Relaxed point defects in KNa2Sb3Li6 (Immm)

Each is one defect in a periodic cell, named by the atoms that it adds and removes. Nearby atoms may have rearranged, and its site needn't be the most stable one. Unless it was free, the lattice is the bulk crystal's, which may come from another functional.

One Sb vacancy (K5Li30Na10Sb14, charge +3), relaxed in r2SCAN:
59
Lattice="7.3421 7.3747 3.4905 7.3421 -7.3747 3.4905 9.7894 0 -6.981" pbc="T T T"
Li 12.231 -0.001 -5.189
Na 12.069 -2.484 -3.684
Sb 14.687 -4.881 -3.455
Sb 14.726 -0.035 -3.492
Sb 9.795 0.068 -3.496
Na 12.34 2.378 -3.451
Sb 14.588 4.838 -3.51
Li 14.3 -2.518 -2.063
Li 17.134 0.468 -2.146
Li 19.833 -2.512 -1.966
Li 17.122 -5.155 -1.93
Li 12.209 -4.872 -1.757
Li 7.349 0 -1.812
Li 12.28 -0.041 -1.804
Li 19.56 2.48 -1.797
Li 17.046 4.832 -1.771
Li 9.878 -2.533 -1.734
Li 14.72 2.505 -1.738
Li 14.641 7.344 -1.686
Li 9.812 2.221 -1.562
Li 12.628 4.848 -1.442
Sb 7.395 2.533 -0.077
Na 14.59 -4.983 -0.045
Sb 7.357 -2.529 0.004
Sb 12.32 -2.532 0.012
K 14.84 -0.109 -0.026
K 19.427 -0.108 0.02
K 4.897 -0.029 -0.007
Sb 12.239 2.502 -0.04
Sb 17.134 2.504 -0.002
Sb 12.203 7.341 -0.011
K 9.81 -0.101 0.052
Na 9.854 4.919 0.087
Na 9.793 -4.678 0.197
Na 14.85 4.884 0.192
Li 7.381 4.919 1.597
Li 7.302 -4.864 1.72
Li 12.263 -4.878 1.737
Li 4.862 -2.547 1.741
Li 4.868 2.497 1.739
Li 12.267 4.838 1.737
Li 7.346 0.009 1.799
Li 12.293 0.02 1.789
Li 9.831 2.502 1.755
Li 14.696 2.469 1.795
Li 9.757 -2.466 1.88
Li 14.418 -2.52 1.955
Li 17.13 0.479 2.135
Na 7.342 2.69 3.279
Na 7.276 -2.451 3.39
Sb 14.695 -0.025 3.443
K 7.308 7.275 3.429
Na 12.233 -2.45 3.487
Sb 9.766 -0.027 3.533
Na 12.232 2.491 3.477
Sb 9.763 4.85 3.478
Sb 9.76 -4.846 3.555
Li 12.172 0.031 5.178
Li 17.126 -0.006 5.176

One Sb vacancy (K5Li30Na10Sb14, charge -3), relaxed in r2SCAN:
59
Lattice="7.3421 7.3747 3.4905 7.3421 -7.3747 3.4905 9.7894 0 -6.981" pbc="T T T"
Li 12.179 -0.031 -5.155
Sb 14.716 -4.883 -3.492
Sb 14.432 -0.098 -3.462
Sb 14.682 4.843 -3.495
Na 17.101 -2.786 -3.438
Na 12.083 -2.451 -3.389
Sb 9.73 0 -3.441
Na 12.257 2.399 -3.371
Li 16.9 -0.308 -2.061
Li 12.306 -5.008 -1.872
Li 19.706 2.754 -1.9
Li 19.441 -2.782 -1.795
Li 14.6 -2.572 -1.789
Li 14.805 2.485 -1.845
Li 17.148 4.75 -1.831
Li 12.275 4.967 -1.824
Li 7.468 -0.02 -1.749
Li 12.045 -0.035 -1.698
Li 9.758 2.409 -1.677
Li 17.124 -4.959 -1.573
Li 9.731 -2.362 -1.632
K 19.601 -0.01 -0.814
Na 9.951 -4.915 -0.122
Na 14.743 4.902 -0.073
Na 9.773 4.979 -0.133
Sb 7.314 -2.491 -0.011
Sb 12.204 -2.535 0.003
Sb 17.109 -2.547 0.031
K 4.94 0.023 -0.002
K 14.691 0.002 -0.007
K 24.432 -0.02 -0.007
Sb 7.348 2.535 -0.007
Sb 12.26 2.549 -0.038
Sb 17.174 2.531 -0.009
Na 14.636 -4.906 0.068
K 9.771 0.012 0.802
Li 7.459 -4.922 1.583
Li 12.248 4.959 1.563
Li 17.331 0.037 1.691
Li 21.905 0.02 1.737
Li 7.321 4.832 1.688
Li 12.224 -4.752 1.82
Li 14.569 -2.481 1.835
Li 4.924 2.543 1.797
Li 14.773 2.572 1.779
Li 9.93 2.786 1.782
Li 9.667 -2.749 1.895
Li 4.787 -2.454 1.894
Li 12.476 0.294 2.045
Li 7.084 -0.386 2.09
Sb 19.647 0.005 3.428
Sb 14.939 0.098 3.449
Na 7.544 2.251 3.409
Na 12.265 2.777 3.432
Sb 9.8 5.023 3.44
Sb 9.788 -5.022 3.53
Na 12.049 -2.26 3.561
Li 12.502 0.377 4.882
Li 17.196 0.034 5.141

One Sb vacancy (K5Li30Na10Sb14, charge -1, atomic moments summing to 0.5 μB), relaxed in r2SCAN:
59
Lattice="7.3421 7.3747 3.4905 7.3421 -7.3747 3.4905 9.7894 0 -6.981" pbc="T T T"
Li 12.213 -0.007 -5.164
Sb 14.725 -4.865 -3.51
Na 17.119 -2.557 -3.482
Sb 14.533 -0.019 -3.479
Sb 14.675 4.857 -3.513
K 17.121 7.363 -3.474
Na 12.193 -2.436 -3.415
Sb 9.757 -0.005 -3.438
Na 12.205 2.423 -3.41
Li 16.979 0 -1.989
Li 12.276 -4.94 -1.8
Li 19.558 -2.699 -1.811
Li 14.669 -2.546 -1.779
Li 7.428 -0.001 -1.768
Li 14.699 2.529 -1.779
Li 19.599 2.708 -1.844
Li 12.27 4.934 -1.811
Li 17.143 -4.883 -1.692
Li 9.758 -2.434 -1.703
Li 12.112 -0.012 -1.729
Li 9.763 2.44 -1.691
Li 17.128 4.858 -1.706
K 19.595 0.014 -0.501
Na 9.833 -4.935 -0.089
Na 9.822 4.951 -0.09
Na 14.698 -4.924 0.002
Sb 7.314 -2.508 0.011
Sb 12.232 -2.54 -0.004
Sb 17.134 -2.533 -0.011
K 4.912 0.011 -0.028
K 14.691 0 -0.006
Sb 7.359 2.52 0.012
Sb 12.239 2.533 0.002
Sb 17.142 2.539 -0.005
Na 14.675 4.927 -0.008
K 9.781 -0.013 0.486
Li 7.388 -4.887 1.684
Li 12.243 -4.857 1.697
Li 17.266 0.012 1.721
Li 7.379 4.89 1.672
Li 12.228 4.883 1.682
Li 9.778 -2.707 1.836
Li 4.855 -2.49 1.794
Li 14.675 -2.528 1.767
Li 21.946 0.002 1.755
Li 4.863 2.486 1.808
Li 14.704 2.546 1.767
Li 9.817 2.697 1.801
Li 7.168 -0.059 1.969
Li 12.397 -0.003 1.972
Sb 19.621 0.006 3.426
Sb 9.789 -4.968 3.498
Na 12.207 -2.518 3.52
Sb 14.839 0.019 3.466
Na 7.378 2.521 3.453
Na 12.253 2.551 3.468
Sb 9.791 4.966 3.472
Li 12.419 0.06 5.003
Li 17.164 0.007 5.15

One Sb vacancy (K5Li30Na10Sb14, charge -2, atomic moments summing to 0.3 μB), relaxed in r2SCAN:
59
Lattice="7.3421 7.3747 3.4905 7.3421 -7.3747 3.4905 9.7894 0 -6.981" pbc="T T T"
Li 12.205 -0.013 -5.167
Sb 14.702 -4.881 -3.499
Sb 14.494 -0.034 -3.462
Sb 14.697 4.843 -3.499
Na 17.191 -2.736 -3.44
Na 12.154 -2.426 -3.383
Sb 9.752 -0.01 -3.435
Na 12.24 2.398 -3.371
Li 16.943 -0.19 -2.027
Li 19.609 2.767 -1.854
Li 12.287 -4.97 -1.833
Li 19.564 -2.786 -1.772
Li 14.674 -2.563 -1.787
Li 7.455 -0.029 -1.765
Li 14.753 2.502 -1.809
Li 17.15 4.808 -1.772
Li 12.28 4.954 -1.821
Li 9.745 -2.405 -1.669
Li 12.072 -0.014 -1.69
Li 9.755 2.422 -1.683
Li 17.137 -4.95 -1.589
K 19.606 -0.005 -0.666
Na 9.873 -4.951 -0.117
Na 14.726 4.913 -0.059
Na 9.794 4.985 -0.135
Na 14.651 -4.912 0.049
Sb 7.333 -2.493 -0.003
Sb 12.221 -2.529 0.005
Sb 17.14 -2.536 0
K 4.934 0.008 -0.015
K 14.69 0 -0.006
K 24.442 -0.008 0.006
Sb 7.337 2.532 -0.001
Sb 12.236 2.539 -0.013
Sb 17.153 2.528 -0.017
K 9.769 0.003 0.651
Li 7.372 -4.915 1.592
Li 12.235 4.952 1.579
Li 17.304 0.017 1.681
Li 7.355 4.861 1.693
Li 12.222 -4.805 1.765
Li 9.77 -2.766 1.844
Li 14.619 -2.502 1.8
Li 21.919 0.03 1.752
Li 4.889 2.513 1.788
Li 14.702 2.562 1.774
Li 9.807 2.787 1.762
Li 4.868 -2.461 1.884
Li 7.13 -0.27 2.047
Li 12.432 0.182 2.013
Sb 19.626 0.009 3.422
Na 7.434 2.372 3.442
Na 12.186 2.736 3.42
Sb 9.79 -5.017 3.511
Na 12.145 -2.373 3.548
Sb 14.877 0.031 3.451
Sb 9.788 5.018 3.46
Li 12.455 0.271 4.925
Li 17.171 0.013 5.156

One interstitial Sb atom (K5Li30Na10Sb16, charge +1), loosely relaxed in r2SCAN:
61
Lattice="7.3421 7.3747 3.4905 7.3421 -7.3747 3.4905 9.7894 0 -6.981" pbc="T T T"
K 9.785 -0.052 -6.746
Li 12.424 -0.346 -5.196
Sb 14.725 -4.888 -3.65
Na 12.628 -2.868 -3.617
Sb 10.352 -1.243 -3.549
Sb 14.771 -0.09 -3.506
Sb 14.665 4.793 -3.5
Sb 9.272 1.248 -3.441
Na 12.233 2.323 -3.435
Li 17.075 -4.619 -2.104
Li 17.235 4.537 -2.133
Li 17.177 -0.025 -1.955
Li 19.645 2.396 -1.987
Li 12.43 -0.44 -1.851
Li 14.846 -2.529 -1.831
Li 7.228 0.259 -1.784
Li 14.688 2.504 -1.786
Li 19.593 -2.607 -1.745
Li 2.395 0.004 -1.679
Li 12.301 4.82 -1.719
Li 14.554 -6.94 -1.639
Li 12.13 -4.905 -1.632
Li 9.899 -2.785 -1.406
Li 9.76 2.805 -1.351
K 9.861 0.021 -0.238
Na 14.763 4.998 -0.085
Sb 12.217 -7.32 0.019
Sb 17.178 -2.601 0.003
Sb 7.399 -2.525 -0.034
K 4.926 -0.015 -0.003
K 14.72 -0.014 0.03
K 19.609 -0.032 -0.035
Sb 12.315 2.532 -0.004
Sb 17.172 2.558 -0.007
Sb 12.254 -2.517 0.147
Sb 7.283 2.563 0.106
Na 9.748 -5.008 0.221
Na 14.332 -4.559 0.206
Na 9.884 5.054 0.189
Li 5.024 -2.592 1.604
Li 7.327 -4.928 1.74
Li 9.855 -2.471 1.748
Li 7.455 -0.034 1.673
Li 9.848 2.471 1.732
Li 14.735 2.572 1.73
Li 12.364 4.829 1.696
Li 12.233 -0.042 1.809
Li 4.833 2.519 1.775
Li 7.347 4.876 1.752
Li 12.141 -4.811 1.894
Li 17.157 0.024 1.95
Li 14.69 -2.42 1.983
Na 7.423 -2.379 3.277
Na 7.307 2.303 3.285
Sb 9.809 -0.048 3.425
Na 12.321 2.428 3.39
Sb 9.909 4.782 3.374
Sb 9.782 -4.88 3.521
Sb 14.731 0.018 3.54
Na 12.217 -2.447 3.576
Li 12.307 0.021 5.16

One interstitial Sb atom (K5Li30Na10Sb16, charge +3), loosely relaxed in r2SCAN:
61
Lattice="7.3421 7.3747 3.4905 7.3421 -7.3747 3.4905 9.7894 0 -6.981" pbc="T T T"
Li 7.339 -0.127 -5.061
Li 12.251 1.202 -4.87
Na 12.206 -1.18 -4.828
Sb 9.771 0.089 -3.5
Sb 14.728 0.056 -3.493
Sb 14.662 4.826 -3.453
Sb 14.646 -4.932 -3.391
Sb 12.254 -3.303 -2.956
Na 12.172 2.839 -2.992
Li 12.258 -0.13 -1.973
Li 19.508 2.437 -1.977
Li 17.178 -0.088 -1.899
Li 14.685 2.481 -1.857
Li 19.584 -2.587 -1.783
Li 9.668 -2.478 -1.778
Li 14.83 -2.451 -1.772
Li 7.295 -0.018 -1.775
Li 17.072 4.701 -1.757
Li 9.714 2.464 -1.706
Li 17.135 -4.788 -1.642
Li 12.237 5 -1.559
Li 12.275 -5.349 -1.298
Sb 12.231 -2.703 -0.066
Na 9.729 -4.971 0.018
Sb 7.322 -2.55 0
Sb 17.117 -2.498 0.028
K 4.798 -0.084 0.035
K 19.597 -0.057 -0.025
K 9.832 -0.047 -0.037
K 14.675 -0.029 0.007
Sb 7.299 2.45 -0.042
Sb 12.294 2.456 0.044
Na 14.767 -4.919 0.09
Sb 17.181 2.422 0.097
Na 9.796 4.743 0.061
Na 14.62 4.807 0.057
Sb 12.229 7.219 0.084
Li 7.386 -4.902 1.609
Li 9.742 7.247 1.63
Li 12.243 -5.039 1.732
Li 9.689 -2.554 1.712
Li 7.341 -0.057 1.739
Li 9.794 2.355 1.708
Li 4.909 2.559 1.741
Li 7.289 4.814 1.657
Li 12.226 4.781 1.747
Li 4.932 -2.629 1.799
Li 14.773 -2.557 1.824
Li 17.136 -0.166 1.912
Li 12.235 0.11 1.886
Li 14.58 2.46 1.887
Na 7.328 2.411 3.297
Sb 9.736 4.64 3.27
Sb 9.742 -4.838 3.358
Na 12.197 -2.56 3.42
Na 7.407 -2.493 3.43
Sb 9.812 -0.096 3.447
Sb 14.628 -0.058 3.481
Na 12.181 2.444 3.479
K 7.35 7.316 3.491
Li 12.214 -0.186 5.085

One interstitial Sb atom (K5Li30Na10Sb16, charge -1), loosely relaxed in r2SCAN:
61
Lattice="7.3421 7.3747 3.4905 7.3421 -7.3747 3.4905 9.7894 0 -6.981" pbc="T T T"
Li 12.237 -0.206 -5.129
Sb 14.62 4.989 -3.671
Sb 14.599 -0.044 -3.593
Na 12.113 2.434 -3.609
K 17.117 -7.253 -3.483
Sb 14.632 -4.812 -3.468
Na 11.908 -2.81 -3.497
Na 17.053 -2.557 -3.496
Sb 9.809 -0.097 -3.501
Sb 5.002 -0.045 -3.41
Li 17.143 -0.061 -2.206
Li 14.518 2.528 -2.172
Li 19.572 2.526 -2.208
Li 17.143 4.943 -2.215
Li 7.378 -0.195 -1.874
Li 12.352 -0.119 -1.852
Li 14.581 -2.435 -1.762
Li 19.572 -2.375 -1.773
Li 9.895 2.573 -1.799
Li 12.379 4.934 -1.772
Li 17.079 -4.8 -1.725
Li 14.623 7.27 -1.648
Sb 17.045 2.469 -1.363
Li 12.449 -4.847 -1.341
Li 9.83 -2.397 -1.326
Sb 7.425 2.584 -0.123
Sb 17.154 -2.48 -0.016
K 4.916 0.103 -0.007
K 9.86 0.13 -0.032
K 14.936 0.24 -0.002
K 19.385 0.247 -0.023
Sb 12.351 2.568 -0.048
Na 15.06 4.571 -0.038
Na 9.923 4.821 -0.031
Na 14.861 -4.912 0.091
Sb 12.364 -2.382 0.142
Sb 7.312 -2.446 0.172
Na 9.8 -4.899 0.592
Sb 17.264 2.506 1.326
Li 7.36 5.029 1.597
Li 12.428 -4.762 1.743
Li 14.74 -2.365 1.748
Li 4.74 2.621 1.711
Li 9.946 2.555 1.677
Li 12.409 4.925 1.67
Li 9.831 7.212 1.672
Li 7.208 -4.818 1.787
Li 4.765 -2.447 1.804
Li 7.359 -0.141 1.793
Li 12.381 0.013 1.773
Li 9.807 -2.37 1.855
Li 17.173 -0.034 2.178
Li 14.734 2.533 2.161
Na 7.338 2.5 2.862
Sb 9.851 4.924 3.296
Sb 9.88 0.027 3.355
Na 12.252 -2.369 3.474
Na 12.259 2.527 3.463
Sb 9.766 -4.79 3.583
Sb 14.657 0.037 3.587
Li 12.153 0.034 5.165

One interstitial Sb atom (K5Li30Na10Sb16, charge -3), loosely relaxed in r2SCAN:
61
Lattice="7.3421 7.3747 3.4905 7.3421 -7.3747 3.4905 9.7894 0 -6.981" pbc="T T T"
K 9.835 -0.075 -6.571
Li 12.702 -0.8 -4.996
Sb 14.79 -4.934 -3.775
Sb 10.746 -1.106 -3.467
Sb 14.975 0.02 -3.545
Sb 8.885 1.069 -3.545
Sb 14.723 4.815 -3.465
Na 11.932 1.853 -3.445
Na 12.393 -3.398 -3.329
Li 15.02 -2.402 -2.293
Li 19.742 2.372 -2.092
Li 6.904 0.792 -2.044
Li 17.049 -4.575 -1.883
Li 12.705 -0.709 -1.946
Li 17.215 -0.024 -1.825
Li 14.668 2.559 -1.76
Li 17.377 4.467 -1.768
Li 12.301 4.76 -1.76
Li 9.61 2.857 -1.739
Li 14.253 -6.645 -1.552
Li 9.913 -2.847 -1.646
Li 19.574 -2.756 -1.553
Li 11.961 -5.021 -1.197
K 9.767 0.023 -0.441
Na 14.595 -4.004 -0.136
Sb 17.19 -2.332 -0.062
Sb 12.24 2.493 -0.06
Na 15.038 5.506 -0.097
Sb 7.411 -2.578 -0.045
K 4.93 -0.032 -0.019
K 14.655 -0.04 0.023
K 19.673 -0.012 -0.045
Sb 17.133 2.283 0.03
Sb 7.266 2.601 0.139
Na 9.798 4.951 0.098
Na 9.549 -5.054 0.168
Sb 12.174 -2.484 0.248
Li 14.734 2.719 1.501
Li 12.354 4.84 1.573
Li 4.997 -2.651 1.659
Li 9.855 -2.462 1.689
Li 7.495 0.032 1.721
Li 9.872 2.419 1.667
Li 7.321 -4.973 1.765
Li 12.158 -4.768 1.803
Li 12.135 -0.069 1.795
Li 17.108 -0.03 1.788
Li 7.303 4.903 1.8
Li 9.685 7.3 1.758
Li 4.82 2.476 1.879
Li 14.549 -2.41 2.089
Na 7.614 -2.386 3.271
Na 12.409 2.446 3.309
Sb 9.911 4.722 3.319
Sb 9.847 -0.022 3.407
Na 7.367 2.385 3.37
Sb 9.767 -4.86 3.503
Sb 19.331 -0.077 3.515
Sb 14.669 -0.03 3.549
Na 12.116 -2.487 3.647
Li 12.375 0.027 5.145

One interstitial Sb atom (K5Li30Na10Sb16, charge +2, atomic moments summing to 0.4 μB), loosely relaxed in r2SCAN:
61
Lattice="7.3421 7.3747 3.4905 7.3421 -7.3747 3.4905 9.7894 0 -6.981" pbc="T T T"
Li 7.378 -0.099 -5.102
Li 12.261 0.935 -5.017
Na 12.202 -1.478 -4.567
Sb 14.806 -4.954 -3.493
Sb 9.79 0.091 -3.52
Sb 14.703 0.051 -3.529
Sb 14.64 4.859 -3.486
Na 12.157 2.71 -3.143
Sb 12.205 -3.683 -2.827
Li 19.512 2.499 -2.026
Li 9.714 -2.434 -1.9
Li 14.757 -2.449 -1.875
Li 12.244 -0.198 -1.941
Li 17.146 -0.044 -1.868
Li 14.628 2.485 -1.876
Li 7.296 0.001 -1.807
Li 17 4.714 -1.795
Li 17.196 -4.798 -1.694
Li 19.572 -2.508 -1.728
Li 9.768 2.481 -1.674
Li 12.219 4.949 -1.665
Li 12.39 -5.287 -0.911
Sb 16.983 2.411 -0.057
Na 9.704 -4.893 -0.033
Sb 7.344 -2.549 -0.028
Sb 17.122 -2.489 0.013
K 4.808 -0.098 0.027
K 9.812 -0.052 -0.029
K 14.631 -0.067 -0.01
K 19.576 0.075 0.045
Sb 7.317 2.453 -0.023
Sb 12.258 2.452 0.009
Na 9.798 4.79 0.037
Na 14.583 4.818 0.023
Na 14.902 -4.849 0.096
Sb 12.233 -2.637 0.083
Sb 12.222 7.161 0.084
Li 7.392 -4.899 1.624
Li 9.743 -2.537 1.742
Li 9.778 2.399 1.707
Li 4.87 2.556 1.75
Li 7.31 4.82 1.652
Li 12.217 4.773 1.727
Li 4.984 -2.639 1.769
Li 7.34 -0.035 1.75
Li 14.589 2.454 1.819
Li 12.249 -4.958 1.856
Li 14.725 -2.538 1.851
Li 17.087 -0.129 1.867
Li 12.223 0.056 1.876
Na 7.293 2.421 3.324
Sb 9.745 4.71 3.27
Sb 9.754 -4.807 3.405
Na 7.431 -2.47 3.445
Na 12.206 2.436 3.446
Na 12.182 -2.49 3.505
Sb 9.796 -0.045 3.476
Sb 14.65 -0.037 3.48
K 7.404 7.294 3.488
Li 12.222 -0.095 5.146
Li 17.1 -0.08 5.094

One interstitial Sb atom (K5Li30Na10Sb16, charge -2, atomic moments summing to 0.3 μB), loosely relaxed in r2SCAN:
61
Lattice="7.3421 7.3747 3.4905 7.3421 -7.3747 3.4905 9.7894 0 -6.981" pbc="T T T"
K 9.844 -0.062 -6.623
Li 12.627 -0.675 -5.046
Sb 14.77 -4.909 -3.696
Sb 10.657 -1.111 -3.47
Sb 14.923 0.001 -3.536
Sb 8.971 1.072 -3.543
Na 11.982 1.979 -3.472
Na 12.428 -3.231 -3.353
Sb 14.716 4.85 -3.448
Li 15.022 -2.375 -2.154
Li 6.995 0.635 -1.969
Li 19.706 2.386 -2.048
Li 17.088 -4.553 -1.903
Li 12.624 -0.532 -1.897
Li 17.197 -0.025 -1.826
Li 14.674 2.558 -1.763
Li 17.323 4.471 -1.816
Li 12.292 4.77 -1.762
Li 9.652 2.858 -1.7
Li 14.337 -6.86 -1.611
Li 9.875 -2.866 -1.622
Li 19.578 -2.703 -1.593
Li 11.951 -5.047 -1.36
K 9.769 0.016 -0.379
Na 14.542 -4.173 -0.139
K 19.644 -0.015 -0.061
Sb 12.255 2.48 -0.075
Na 14.978 5.36 -0.063
Sb 7.403 -2.565 -0.039
Sb 17.164 -2.333 -0.043
K 4.917 -0.024 -0.015
K 14.679 -0.034 0.034
Sb 17.139 2.284 0.014
Sb 7.277 2.582 0.118
Na 9.808 4.968 0.103
Na 9.585 -5.06 0.179
Sb 12.192 -2.512 0.173
Li 14.729 2.662 1.559
Li 12.349 4.828 1.596
Li 4.994 -2.633 1.671
Li 9.872 -2.47 1.681
Li 7.477 0.031 1.703
Li 9.863 2.429 1.671
Li 7.305 -4.955 1.778
Li 12.177 -4.794 1.786
Li 12.154 -0.072 1.782
Li 17.121 -0.025 1.797
Li 7.312 4.898 1.792
Li 9.698 7.305 1.764
Li 4.83 2.499 1.865
Li 14.601 -2.423 2.031
Na 7.591 -2.366 3.271
Na 12.367 2.43 3.327
Sb 9.903 4.744 3.339
Sb 9.845 -0.029 3.406
Na 7.371 2.361 3.366
Sb 9.778 -4.852 3.498
Sb 19.384 -0.05 3.511
Na 12.149 -2.487 3.617
Sb 14.67 -0.02 3.553
Li 12.363 0.023 5.166

One interstitial Na atom (K5Li30Na11Sb15, charge +1), loosely relaxed in r2SCAN:
61
Lattice="7.3421 7.3747 3.4905 7.3421 -7.3747 3.4905 9.7894 0 -6.981" pbc="T T T"
Li 7.361 -0.063 -5.144
Li 12.209 1.061 -4.864
Na 12.259 -1.374 -4.776
Sb 14.695 -4.943 -3.462
Sb 9.822 -0.029 -3.507
Sb 14.663 -0.016 -3.501
Sb 14.689 4.811 -3.466
Na 12.247 2.83 -3.067
Na 12.213 -3.103 -2.906
Li 14.765 -2.567 -1.75
Li 19.586 -2.588 -1.791
Li 7.295 -0.053 -1.796
Li 12.248 -0.022 -1.847
Li 17.136 -0.046 -1.829
Li 9.733 2.421 -1.751
Li 14.753 2.432 -1.753
Li 19.574 2.447 -1.839
Li 17.028 4.634 -1.762
Li 17.097 -4.856 -1.714
Li 9.688 -2.606 -1.729
Li 12.221 4.975 -1.553
Li 12.212 -5.215 -1.466
Na 14.699 -4.933 0.034
Sb 7.321 -2.593 -0.011
Sb 17.113 -2.549 0.024
K 4.8 -0.11 0.015
K 9.804 -0.107 -0.026
K 14.666 -0.081 0.009
K 19.587 -0.07 -0.027
Sb 7.32 2.393 -0.029
Sb 12.253 2.433 0.013
Sb 17.112 2.41 0.033
Na 9.74 4.743 -0.01
Na 14.661 4.809 0.024
Sb 12.233 7.269 0.042
Na 9.728 -4.959 0.063
Sb 12.224 -2.628 0.074
Li 9.759 7.229 1.595
Li 7.291 -4.947 1.715
Li 5.02 -2.746 1.738
Li 9.781 2.334 1.681
Li 7.303 4.767 1.67
Li 12.224 4.763 1.699
Li 12.246 -4.96 1.751
Li 9.778 -2.561 1.765
Li 14.662 -2.595 1.795
Li 7.327 -0.093 1.764
Li 12.228 -0.109 1.83
Li 14.672 2.423 1.786
Li 4.909 2.51 1.761
Li 17.116 -0.094 1.856
Sb 9.756 4.613 3.259
Sb 9.773 -4.865 3.422
Na 12.204 2.348 3.399
Na 7.373 2.351 3.381
Na 7.384 -2.526 3.477
Na 12.208 -2.54 3.461
Sb 9.778 -0.097 3.478
Sb 14.664 -0.081 3.491
K 7.396 7.275 3.497
Li 12.257 -0.076 5.154

Sb in place of one K atom (K4Li30Na10Sb16, charge -2), loosely relaxed in r2SCAN:
60
Lattice="7.3421 7.3747 3.4905 7.3421 -7.3747 3.4905 9.7894 0 -6.981" pbc="T T T"
Li 11.14 -0.168 -5.687
Na 12.285 2.038 -3.733
Na 12.295 -2.249 -3.56
Sb 14.435 4.171 -3.607
Sb 14.643 -4.59 -3.488
Sb 14.83 -0.046 -3.472
Sb 15.92 6.558 -3.366
Sb 9.88 0.151 -3.261
Li 17.317 4.735 -1.919
Li 17.069 -4.92 -1.823
Li 12.29 -4.788 -1.765
Li 14.711 -2.43 -1.813
Li 7.363 0.027 -1.81
Li 12.189 4.608 -1.827
Li 19.46 -2.71 -1.737
Li 9.801 -2.547 -1.732
Li 17.298 -0.05 -1.74
Li 12.253 0.046 -1.672
Li 14.73 2.354 -1.673
Li 19.663 2.539 -1.717
Li 9.93 2.585 -1.687
Li 14.863 -6.777 -1.482
Na 14.874 5.19 -0.473
Sb 12.404 -7.326 -0.072
K 4.641 -0.07 -0.1
Sb 7.381 -2.461 0.006
Sb 17.16 -2.482 0.031
K 19.956 -0.138 -0.01
K 14.768 -0.022 -0.029
Sb 7.352 2.53 0.012
Sb 12.308 2.51 0.049
Sb 17.231 2.538 -0.041
Sb 12.253 -2.492 0.061
K 9.803 0.007 0.101
Na 9.828 -5.149 0.162
Na 14.74 -4.647 0.199
Na 9.906 5.22 0.161
Li 12.545 4.928 1.533
Li 5.014 2.257 1.601
Li 7.279 -0.051 1.738
Li 17.31 0.076 1.682
Li 9.805 2.556 1.729
Li 14.824 2.646 1.657
Li 7.277 -4.908 1.826
Li 12.273 -4.806 1.779
Li 9.82 -2.589 1.775
Li 4.943 -2.444 1.774
Li 14.703 -2.397 1.931
Li 12.299 0.016 1.857
Li 7.365 4.801 1.901
Sb 14.756 0.154 3.298
Na 12.313 2.677 3.314
Sb 9.847 4.753 3.448
Sb 9.651 -4.961 3.454
Na 7.348 -2.434 3.473
Sb 9.876 -0.037 3.535
Na 7.378 2.275 3.503
Na 12.236 -2.348 3.739
Li 12.517 0.463 5.029
Li 15.913 -0.124 5.732

Sb in place of one K atom (K4Li30Na10Sb16, charge -4), loosely relaxed in r2SCAN:
60
Lattice="7.3421 7.3747 3.4905 7.3421 -7.3747 3.4905 9.7894 0 -6.981" pbc="T T T"
Li 11.285 -0.034 -5.715
Li 7.671 0.097 -4.783
Na 12.109 2.198 -3.771
Na 12.179 -2.174 -3.668
Sb 14.373 4.315 -3.559
Sb 14.434 -4.338 -3.469
Na 17.108 -2.515 -3.485
Sb 5.076 -0.006 -3.543
Sb 14.885 -0.004 -3.47
Na 17.118 2.455 -3.451
Sb 9.924 0.029 -3.19
Li 16.944 -5.186 -2.132
Li 16.965 5.099 -2.048
Li 14.551 2.351 -1.866
Li 12.216 4.658 -1.863
Li 12.232 -4.661 -1.816
Li 14.624 -2.313 -1.822
Li 7.395 0 -1.796
Li 19.557 -2.608 -1.746
Li 9.831 -2.539 -1.691
Li 17.36 -0.027 -1.743
Li 12.285 0.054 -1.693
Li 9.869 2.573 -1.69
Li 19.571 2.655 -1.667
Na 14.76 -4.717 -0.061
K 4.737 -0.021 -0.07
K 14.814 0.028 -0.068
Na 14.711 4.815 -0.137
Sb 7.381 -2.493 0.018
Sb 17.176 -2.498 -0.003
Sb 23.685 -0.075 0.007
K 20.187 0.005 0.015
Sb 7.397 2.509 0.001
Sb 17.187 2.552 -0.006
Na 9.793 -5.11 0.142
Sb 12.266 -2.471 0.093
K 9.817 0.011 0.132
Sb 12.3 2.488 0.086
Na 9.835 5.136 0.151
Li 12.335 -4.886 1.672
Li 17.373 0.01 1.653
Li 12.366 4.824 1.728
Li 9.83 -2.553 1.783
Li 14.76 -2.471 1.804
Li 4.909 -2.357 1.768
Li 7.34 -0.013 1.817
Li 4.896 2.287 1.775
Li 9.838 2.55 1.79
Li 14.761 2.532 1.775
Li 12.347 -0.032 1.852
Li 7.194 -5.245 2.04
Li 7.226 5.094 2.049
Sb 14.84 0.024 3.22
Sb 9.857 -4.837 3.395
Sb 9.864 4.787 3.423
Sb 9.881 -0.009 3.534
Na 12.265 -2.687 3.552
Na 12.272 2.545 3.609
Li 12.547 -0.149 4.808
Li 16.191 -0.026 5.666
